Relaxed surfaces of AlCu4 (I4/m)

Miller indices refer to the conventional cell with roughly a = 5.7 Å, c = 3.6 Å. A slab's termination, or an adsorbate's site, needn't be the most stable one. Unless it was free, the lattice is the bulk crystal's, which may come from another functional.

A (121) slab with Al3Cu2 beyond the crystal's formula (8 Al and 22 Cu atoms), relaxed in r2SCAN:
30
Lattice="4.4523 0 0 2.1764 6.3974 0 0 0 24.6285" pbc="T T F"
Al 6.005 5.188 6.888
Al 3.79 1.483 7.003
Cu 1.563 0.138 7.065
Cu 1.557 2.687 7.097
Cu 3.787 3.986 7.069
Cu 3.003 0.03 9.139
Cu 0.765 1.291 9.185
Cu 2.97 2.578 9.204
Al 5.179 3.856 9.208
Cu 2.942 5.146 9.158
Cu 2.228 1.269 11.262
Cu 4.436 2.562 11.272
Cu 2.207 3.825 11.287
Cu 4.395 5.12 11.266
Al 6.623 6.393 11.257
Cu 5.872 5.109 13.341
Cu 3.675 1.267 13.367
Al 1.457 2.54 13.371
Cu 3.685 3.813 13.363
Cu 3.644 6.371 13.356
Cu 0.686 1.245 15.443
Al 2.901 5.078 15.42
Cu 5.11 6.355 15.425
Cu 2.9 2.506 15.489
Cu 5.138 3.787 15.47
Cu 6.523 6.246 17.532
Al 2.114 1.053 17.625
Cu 4.34 2.398 17.564
Cu 4.293 4.947 17.559
Al 2.074 3.745 17.741

A (121) slab (6 Al and 24 Cu atoms), relaxed in r2SCAN:
30
Lattice="4.4523 0 0 2.1764 6.3974 0 0 0 24.6285" pbc="T T F"
Al 3.731 1.311 7.022
Cu 1.513 0.032 7.121
Cu 1.49 2.596 7.099
Cu 3.704 3.873 7.106
Cu 5.916 5.149 7.124
Cu 2.982 0.04 9.187
Cu 0.744 1.286 9.194
Cu 2.952 2.568 9.195
Al 5.181 3.855 9.173
Cu 2.953 5.137 9.173
Al 0.003 -0.001 11.277
Cu 2.226 1.277 11.272
Cu 4.43 2.573 11.257
Cu 2.199 3.833 11.271
Cu 4.404 5.118 11.268
Cu 3.678 1.259 13.357
Al 1.448 2.536 13.351
Cu 3.676 3.815 13.36
Cu 5.881 5.1 13.358
Cu 3.65 6.36 13.372
Cu 0.707 1.25 15.434
Cu 2.921 2.496 15.441
Cu 5.127 6.365 15.434
Cu 5.126 3.797 15.456
Al 2.899 5.078 15.456
Cu 4.391 2.504 17.507
Cu 2.164 3.785 17.504
Cu 4.376 5.06 17.522
Cu 6.59 6.337 17.53
Al 2.172 1.225 17.606

A (121) slab with Al3Cu2 beyond the crystal's formula (12 Al and 38 Cu atoms), relaxed in r2SCAN:
50
Lattice="6.7902 0 0 2.9846 8.3896 0 0 0 26.7039" pbc="T T F"
Al 5.92 1.157 8.939
Al 3.344 2.014 9.077
Cu 5.342 3.654 9.139
Al 4.902 6.195 9.101
Cu 1.486 0.308 9.182
Cu 7.767 2.854 9.161
Cu 2.935 4.532 9.202
Cu 7.307 5.362 9.187
Cu 9.273 7.046 9.218
Cu 6.894 7.902 9.181
Cu 4.829 2.26 11.243
Cu 2.425 3.111 11.245
Al 6.776 3.951 11.228
Cu 2.869 0.615 11.286
Cu 7.234 1.416 11.254
Cu 4.368 4.794 11.264
Cu 8.741 5.631 11.259
Cu 6.329 6.499 11.278
Cu 3.943 7.306 11.284
Al 8.282 8.145 11.302
Cu 6.258 2.579 13.333
Cu 3.845 3.406 13.325
Cu 8.223 4.258 13.329
Cu 5.822 5.097 13.33
Cu 6.751 0.071 13.378
Cu 4.338 0.898 13.371
Al 1.903 1.739 13.352
Al 3.395 5.933 13.352
Cu 7.758 6.77 13.374
Cu 5.357 7.608 13.375
Cu 7.726 2.862 15.418
Al 5.298 3.722 15.402
Cu 2.847 4.561 15.42
Cu 7.251 5.368 15.426
Cu 4.839 6.236 15.445
Cu 9.212 7.073 15.44
Cu 1.381 0.366 15.459
Cu 5.767 1.217 15.461
Cu 3.362 2.062 15.45
Al 6.805 7.916 15.476
Cu 2.828 0.623 17.543
Cu 2.319 3.169 17.522
Cu 6.687 3.965 17.523
Cu 4.307 4.821 17.486
Cu 6.273 6.505 17.517
Cu 3.856 7.335 17.502
Al 7.252 1.463 17.626
Al 8.679 5.672 17.603
Cu 8.238 8.213 17.565
Al 4.676 2.32 17.765

A (121) slab with Cu10 beyond the crystal's formula (8 Al and 42 Cu atoms), relaxed in r2SCAN:
50
Lattice="4.4523 0 0 -0.0994 12.7948 0 0 0 22.5346" pbc="T T F"
Al 1.441 7.702 7.018
Cu 1.479 2.57 7.132
Cu 3.688 3.852 7.122
Cu 1.45 5.133 7.114
Cu 3.671 6.416 7.115
Cu 3.654 8.987 7.103
Cu 1.417 10.272 7.112
Cu 3.633 11.553 7.14
Cu 1.507 0.03 7.151
Cu 3.72 1.305 7.158
Cu 2.976 0.027 9.184
Cu 0.737 1.283 9.186
Cu 2.948 2.565 9.187
Al 0.718 3.85 9.168
Cu 2.944 5.137 9.17
Cu 0.704 6.433 9.176
Cu 2.923 7.686 9.196
Cu 0.683 8.963 9.197
Al 2.905 10.248 9.178
Cu 0.673 11.53 9.181
Al 0 0 11.267
Cu 2.22 1.279 11.264
Cu 4.425 2.568 11.257
Cu 2.196 3.831 11.258
Cu 4.403 5.118 11.256
Al 2.176 6.397 11.267
Cu -0.05 7.677 11.279
Cu 2.157 8.964 11.277
Cu -0.072 10.227 11.277
Cu 2.133 11.516 11.27
Cu 3.669 3.832 13.337
Cu 1.43 5.109 13.338
Cu 1.405 10.229 13.347
Cu 3.616 11.512 13.348
Cu 3.68 1.264 13.354
Al 1.447 2.547 13.357
Cu 3.649 6.362 13.358
Cu 1.408 7.657 13.364
Al 3.634 8.945 13.367
Cu 1.377 12.768 13.35
Cu 0.72 1.242 15.395
Cu 2.936 2.523 15.422
Cu 0.699 3.808 15.431
Cu 0.682 6.379 15.419
Cu 2.903 7.661 15.421
Cu 0.665 8.943 15.412
Cu 2.873 10.225 15.403
Cu 0.633 11.49 15.376
Cu 2.846 12.764 15.384
Al 2.912 5.092 15.516

A (121) slab with Al5 beyond the crystal's formula (10 Al and 20 Cu atoms), relaxed in r2SCAN:
30
Lattice="4.4523 0 0 2.1764 6.3974 0 0 0 24.6285" pbc="T T F"
Al 3.636 3.857 6.837
Al 1.478 0.02 7.004
Al 3.705 1.301 7.016
Cu 1.451 2.572 7.01
Cu 5.88 5.14 7.016
Cu 2.984 0.031 9.171
Cu 0.75 1.27 9.183
Cu 2.974 2.583 9.168
Al 5.202 3.845 9.176
Cu 2.968 5.118 9.159
Cu 2.232 1.279 11.266
Cu 4.439 2.56 11.268
Cu 2.207 3.822 11.277
Cu 4.41 5.112 11.28
Al 2.184 6.388 11.264
Cu 3.669 3.821 13.348
Cu 3.671 1.257 13.362
Al 1.444 2.545 13.364
Cu 5.872 5.111 13.352
Cu 3.641 6.373 13.36
Cu 0.701 1.266 15.446
Cu 2.92 2.505 15.458
Cu 5.112 3.815 15.47
Al 2.878 5.088 15.452
Cu 5.105 6.35 15.46
Al 2.198 1.235 17.613
Al 4.425 2.516 17.625
Cu 2.2 3.793 17.612
Cu 2.176 6.361 17.618
Al 4.443 5.076 17.791
